Relaxed crystal structures

Bi2OSe2 (P4/nmm), relaxed in vdW-DF-cx:
{"group": "P4/nmm", "origin": 2, "cell": {"a": 4.042, "c": 14.567}, "sites": [["Bi", "2c", 0.25, 0.25, 0.0847], ["Bi", "2c", 0.25, 0.25, 0.635], ["O", "2a", 0.75, 0.25, 0], ["Se", "2c", 0.25, 0.25, 0.4028], ["Se", "2c", 0.25, 0.25, 0.8173]]}

Lu2O2Se (P-3m1), relaxed in vdW-DF-cx:
{"group": "P-3m1", "cell": {"a": 3.729, "c": 6.657}, "sites": [["Lu", "2d", "1/3", "2/3", 0.2906], ["O", "2d", "1/3", "2/3", 0.6265], ["Se", "1a", 0, 0, 0]]}

AgBiOSe (P4/nmm), relaxed in vdW-DF-cx:
{"group": "P4/nmm", "origin": 2, "cell": {"a": 3.98, "c": 9.414}, "sites": [["Bi", "2c", 0.25, 0.25, 0.1321], ["Ag", "2b", 0.75, 0.25, 0.5], ["O", "2a", 0.75, 0.25, 0], ["Se", "2c", 0.25, 0.25, 0.7033]]}

HfOSe (P4/nmm), relaxed in vdW-DF-cx:
{"group": "P4/nmm", "origin": 2, "cell": {"a": 3.627, "c": 6.608}, "sites": [["Hf", "2c", 0.25, 0.25, 0.1852], ["O", "2a", 0.75, 0.25, 0], ["Se", "2c", 0.25, 0.25, 0.6296]]}

LuAuOSe (Cmme), relaxed in vdW-DF-cx:
{"group": "Cmme", "cell": {"a": 5.487, "b": 5.48, "c": 9.481}, "sites": [["Lu", "4g", 0, 0.25, 0.1132], ["Au", "4d", 0, 0, 0.5], ["O", "4a", 0.25, 0, 0], ["Se", "4g", 0, 0.25, 0.726]]}

LuIrOSe2 (P-3m1), relaxed in vdW-DF-cx:
{"group": "P-3m1", "cell": {"a": 3.73, "c": 14.95}, "sites": [["Lu", "2d", "1/3", "2/3", 0.9074], ["O", "2d", "1/3", "2/3", 0.056], ["Se", "2c", 0, 0, 0.2249], ["Ir", "2d", "1/3", "2/3", 0.3148], ["Se", "2d", "1/3", "2/3", 0.6011]]}
